Relaxed point defects in Sc4Hf3O12 (P-1)

Each is one defect in a periodic cell, named by the atoms that it adds and removes. Nearby atoms may have rearranged, and its site needn't be the most stable one. Unless it was free, the lattice is the bulk crystal's, which may come from another functional.

One interstitial Mg atom (Hf18MgO72Sc24, charge +2), relaxed in r2SCAN:
115
Lattice="-7.1892 6.068 -0.0024 1.984 2.3596 -11.8184 -4.0895 -12.127 0.0025" pbc="T T T"
O -4.936 3.33 -11.467
O -2.825 -8.801 -11.372
O -7.833 -1.248 -11.402
O -2.726 4.779 -11.412
O -3.896 -2.75 -11.309
O -1.71 -1.295 -11.33
Sc -5.8 -1.882 -11.219
Sc 0.37 -1.907 -11.176
Sc -0.64 4.168 -11.185
O -5.94 -4.513 -10.771
Hf -4.874 1.309 -10.803
O -0.777 1.6 -10.775
Hf -3.887 -4.811 -10.671
Hf 1.267 1.267 -10.715
O -6.933 1.585 -10.742
O -3.388 -6.634 -9.921
O -4.575 -0.534 -9.948
O -5.512 5.495 -9.944
Sc -8.836 -1.784 -9.702
Sc -2.827 -1.723 -9.654
Sc -3.779 4.294 -9.725
O -3.477 2.201 -9.57
O -8.644 -3.901 -9.437
O -2.492 -3.858 -9.329
O -6.505 -2.298 -9.276
O -0.223 -2.26 -9.178
O -1.27 3.789 -9.206
Hf -6.72 -4.313 -8.911
Hf -1.59 1.814 -8.928
Hf -7.684 1.853 -8.853
O -7.042 -6.316 -8.529
O -4.737 -4.829 -8.498
O -1.965 -0.189 -8.547
O -7.926 -0.216 -8.401
O 0.361 1.265 -8.413
O -5.754 1.367 -8.34
Sc -5.732 -0.723 -8.209
Sc -4.412 -6.911 -8.075
Sc -6.485 5.269 -8.066
O -2.631 -8.064 -7.79
O -4.73 4.095 -7.765
O -3.834 -1.931 -7.725
Sc -3.339 -3.944 -7.277
Sc -9.619 -3.905 -7.061
O -7.492 -4.288 -6.971
O -2.395 1.869 -6.965
O -1.269 -3.961 -6.939
Sc -4.549 2.235 -6.903
Hf -7.625 -6.664 -6.605
Hf -2.438 -0.333 -6.592
O -6.572 -1.563 -6.454
Hf -8.614 -0.779 -6.534
O -5.614 -7.376 -6.404
O -3.266 -5.912 -6.434
O -0.53 -1.18 -6.391
O -5.414 6.215 -6.318
O -4.42 0.134 -6.169
Mg -4.649 -1.851 -5.91
O -4.876 -3.836 -5.649
O -3.884 -9.917 -5.502
O -8.767 -2.523 -5.429
O -2.725 -2.142 -5.369
O -6.031 2.21 -5.384
O -3.684 3.674 -5.416
Hf -0.682 -2.922 -5.285
Hf -6.859 -3.37 -5.227
Hf -1.673 2.961 -5.216
Sc -4.749 -5.936 -4.917
O -6.904 -5.572 -4.856
O -8.027 0.259 -4.88
Sc 0.322 0.202 -4.761
O -1.805 0.583 -4.849
Sc -5.956 0.243 -4.542
O -4.568 -7.798 -4.056
O -5.466 -1.77 -4.096
O -6.666 4.362 -4.029
Sc -2.813 -8.971 -3.754
Sc -4.884 3.209 -3.744
Sc -3.566 -2.98 -3.612
O -3.543 -5.07 -3.478
O -9.659 -4.968 -3.407
O -1.372 -3.486 -3.419
O -7.334 -3.514 -3.272
O -4.561 1.128 -3.32
O -2.256 2.614 -3.291
Hf -1.613 -5.555 -2.967
Hf -7.707 -5.516 -2.893
Hf -2.577 0.611 -2.909
O -8.025 -7.492 -2.613
O -9.074 -1.442 -2.643
O -2.795 -1.405 -2.547
O -6.805 0.157 -2.49
O -0.654 0.198 -2.38
O -5.821 -5.903 -2.251
Sc -6.471 -1.979 -2.167
Sc -5.52 -7.996 -2.096
Sc -0.46 -1.919 -2.118
O -3.786 -9.197 -1.876
O -4.723 -3.168 -1.874
O -5.909 2.932 -1.898
O -2.365 -5.289 -1.077
Hf -10.564 -4.968 -1.104
Hf -5.41 1.11 -1.149
O -8.52 -5.303 -1.045
Hf -4.423 -5.01 -1.018
O -3.356 0.809 -1.049
Sc -8.657 -7.871 -0.635
Sc -9.667 -1.794 -0.645
Sc -3.497 -1.818 -0.603
O -7.587 -2.407 -0.491
O -5.402 -0.952 -0.512
O -6.571 -8.482 -0.408
O -4.361 -7.032 -0.353
O -1.465 -2.454 -0.419
O -6.472 5.098 -0.448

One interstitial Mg atom (Hf18MgO72Sc24), loosely relaxed in r2SCAN:
115
Lattice="-7.1892 6.068 -0.0024 1.984 2.3596 -11.8184 -4.0895 -12.127 0.0025" pbc="T T T"
O -4.944 3.336 -11.455
O -2.828 -8.804 -11.389
O -7.83 -1.254 -11.418
O -2.73 4.784 -11.404
O -3.9 -2.76 -11.305
O -1.716 -1.298 -11.329
Sc -5.79 -1.866 -11.19
Sc 0.349 -1.937 -11.153
Sc -0.641 4.164 -11.182
O -5.935 -4.539 -10.765
O -0.765 1.616 -10.778
O -6.978 1.658 -10.775
Hf -3.881 -4.814 -10.674
Hf -4.905 1.313 -10.721
Hf 1.268 1.264 -10.718
O -3.384 -6.639 -9.937
O -4.543 -0.544 -9.934
O -5.53 5.491 -9.941
Sc -8.827 -1.789 -9.708
Sc -3.789 4.299 -9.722
Sc -2.824 -1.726 -9.633
O -3.402 2.238 -9.63
O -8.613 -3.915 -9.476
O -2.479 -3.874 -9.337
O -6.476 -2.307 -9.264
O -0.251 -2.25 -9.151
O -1.229 3.804 -9.193
Hf -6.705 -4.304 -8.9
Hf -1.569 1.832 -8.919
Hf -7.676 1.836 -8.845
O -7.931 -0.208 -8.557
O -1.928 -0.17 -8.569
O -5.649 1.469 -8.575
O -7.063 -6.316 -8.533
O -4.725 -4.845 -8.495
O 0.391 1.291 -8.417
Sc -4.349 -6.921 -8.057
Sc -5.761 -0.65 -8.129
Sc -6.491 5.285 -8.061
O -2.576 -8.055 -7.809
O -4.747 4.101 -7.761
O -3.73 -1.939 -7.7
Sc -3.312 -3.983 -7.271
O -7.483 -4.314 -6.963
Sc -9.596 -3.871 -7.029
O -2.409 1.876 -6.973
O -1.243 -4.005 -6.909
Sc -4.606 2.205 -6.909
Hf -7.631 -6.662 -6.604
Hf -8.482 -0.691 -6.565
Hf -2.449 -0.335 -6.621
O -6.544 -1.692 -6.458
O -5.616 -7.382 -6.414
O -3.25 -5.938 -6.422
O -0.533 -1.171 -6.391
O -5.419 6.222 -6.305
O -4.441 0.102 -6.235
Mg -4.629 -1.896 -5.926
O -4.848 -3.868 -5.62
O -3.903 -9.914 -5.503
O -8.775 -2.533 -5.434
O -6.049 2.272 -5.363
O -3.69 3.679 -5.411
Hf -0.702 -2.893 -5.27
O -2.724 -2.128 -5.333
Hf -6.865 -3.367 -5.211
Hf -1.693 2.967 -5.219
Sc -4.724 -5.928 -4.932
O -1.833 0.584 -4.858
O -6.905 -5.591 -4.842
O -8.074 0.208 -4.823
Sc 0.301 0.213 -4.758
Sc -5.996 0.222 -4.676
O -4.578 -7.798 -4.053
O -5.481 -1.8 -4.105
O -6.687 4.39 -4.003
Sc -2.808 -8.95 -3.772
Sc -4.907 3.186 -3.752
Sc -3.592 -2.989 -3.605
O -3.564 -5.076 -3.426
O -9.672 -4.958 -3.399
O -1.377 -3.489 -3.409
O -4.576 1.106 -3.358
O -2.262 2.61 -3.292
O -7.338 -3.517 -3.238
Hf -7.717 -5.521 -2.891
Hf -1.6 -5.546 -2.943
Hf -2.614 0.604 -2.921
O -8.043 -7.498 -2.614
O -9.075 -1.444 -2.619
O -2.809 -1.41 -2.53
O -6.817 0.158 -2.46
O -0.678 0.208 -2.379
O -5.841 -5.912 -2.232
Sc -6.485 -1.957 -2.151
Sc -5.522 -8 -2.1
Sc -0.475 -1.913 -2.107
O -3.793 -9.197 -1.881
O -4.742 -3.166 -1.86
O -5.921 2.92 -1.895
O -2.381 -5.278 -1.068
Hf -10.563 -4.966 -1.117
O -3.369 0.83 -1.057
Hf -5.43 1.091 -1.139
O -8.52 -5.308 -1.036
Hf -4.428 -5.01 -1.023
Sc -8.659 -7.877 -0.637
Sc -9.667 -1.793 -0.635
Sc -3.516 -1.826 -0.584
O -7.597 -2.383 -0.454
O -5.4 -0.951 -0.499
O -6.475 5.094 -0.462
O -6.572 -8.49 -0.414
O -4.369 -7.037 -0.363
O -1.47 -2.461 -0.41

One interstitial Mg atom (Hf18MgO72Sc24, charge +1, atomic moments summing to 0.7 μB), loosely relaxed in r2SCAN:
115
Lattice="-7.1892 6.068 -0.0024 1.984 2.3596 -11.8184 -4.0895 -12.127 0.0025" pbc="T T T"
O -4.941 3.334 -11.453
O -2.828 -8.802 -11.385
O -7.831 -1.251 -11.408
O -2.729 4.782 -11.406
O -3.896 -2.755 -11.307
O -1.712 -1.294 -11.332
Sc -5.793 -1.873 -11.202
Sc 0.357 -1.919 -11.166
Sc -0.641 4.165 -11.184
O -5.94 -4.529 -10.768
O -6.964 1.63 -10.766
O -0.77 1.612 -10.775
Hf -3.888 -4.815 -10.678
Hf -4.897 1.312 -10.741
Hf 1.269 1.268 -10.719
O -3.384 -6.635 -9.93
O -4.548 -0.54 -9.938
O -5.524 5.495 -9.943
Sc -8.831 -1.785 -9.705
Sc -3.784 4.302 -9.722
Sc -2.819 -1.723 -9.644
O -3.439 2.226 -9.589
O -8.625 -3.905 -9.464
O -2.49 -3.871 -9.336
O -6.484 -2.301 -9.267
O -0.247 -2.25 -9.165
O -1.246 3.801 -9.199
Hf -6.713 -4.305 -8.906
Hf -7.688 1.847 -8.867
Hf -1.576 1.829 -8.92
O -1.942 -0.175 -8.56
O -7.056 -6.312 -8.531
O -4.731 -4.838 -8.496
O -7.927 -0.209 -8.475
O -5.702 1.428 -8.469
O 0.379 1.28 -8.413
Sc -5.737 -0.685 -8.167
Sc -4.377 -6.917 -8.065
Sc -6.49 5.28 -8.064
O -2.602 -8.061 -7.799
O -4.741 4.1 -7.763
O -3.764 -1.935 -7.708
Sc -3.326 -3.968 -7.274
O -7.49 -4.302 -6.966
Sc -9.61 -3.888 -7.036
O -2.401 1.877 -6.967
O -1.249 -3.994 -6.929
Sc -4.563 2.229 -6.911
Hf -7.627 -6.658 -6.605
Hf -8.546 -0.742 -6.55
Hf -2.448 -0.337 -6.612
O -6.562 -1.632 -6.453
O -5.615 -7.377 -6.41
O -3.256 -5.928 -6.428
O -0.532 -1.177 -6.392
O -5.418 6.217 -6.308
O -4.444 0.119 -6.221
Mg -4.641 -1.876 -5.921
O -4.86 -3.855 -5.638
O -3.898 -9.921 -5.498
O -8.779 -2.531 -5.433
O -2.722 -2.137 -5.351
O -6.035 2.238 -5.39
O -3.689 3.674 -5.416
Hf -0.689 -2.912 -5.281
Hf -6.863 -3.361 -5.217
Hf -1.683 2.967 -5.217
Sc -4.737 -5.932 -4.925
O -1.827 0.581 -4.854
O -6.903 -5.581 -4.849
O -8.051 0.231 -4.85
Sc 0.308 0.205 -4.754
Sc -5.975 0.23 -4.599
O -4.572 -7.797 -4.053
O -5.474 -1.79 -4.102
O -6.676 4.37 -4.019
Sc -2.811 -8.962 -3.762
Sc -4.897 3.195 -3.748
Sc -3.579 -2.985 -3.608
O -3.554 -5.074 -3.45
O -9.666 -4.964 -3.4
O -1.372 -3.489 -3.416
O -7.338 -3.514 -3.251
O -4.567 1.114 -3.345
O -2.259 2.612 -3.292
Hf -1.604 -5.552 -2.955
Hf -7.711 -5.519 -2.892
Hf -2.596 0.609 -2.914
O -8.038 -7.495 -2.617
O -9.073 -1.445 -2.63
O -2.801 -1.407 -2.537
O -6.807 0.156 -2.471
O -0.664 0.2 -2.387
O -5.831 -5.909 -2.241
Sc -6.481 -1.968 -2.15
Sc -5.521 -7.999 -2.098
Sc -0.467 -1.919 -2.114
O -3.789 -9.199 -1.879
O -4.734 -3.165 -1.865
O -5.915 2.922 -1.897
O -2.372 -5.28 -1.075
Hf -10.561 -4.97 -1.112
O -3.366 0.818 -1.053
Hf -5.422 1.098 -1.136
O -8.518 -5.305 -1.039
Hf -4.426 -5.01 -1.021
Sc -8.657 -7.876 -0.638
Sc -9.667 -1.796 -0.642
Sc -3.51 -1.82 -0.59
O -7.594 -2.391 -0.464
O -5.404 -0.952 -0.491
O -6.474 5.094 -0.459
O -6.572 -8.488 -0.413
O -4.365 -7.035 -0.361
O -1.468 -2.456 -0.415
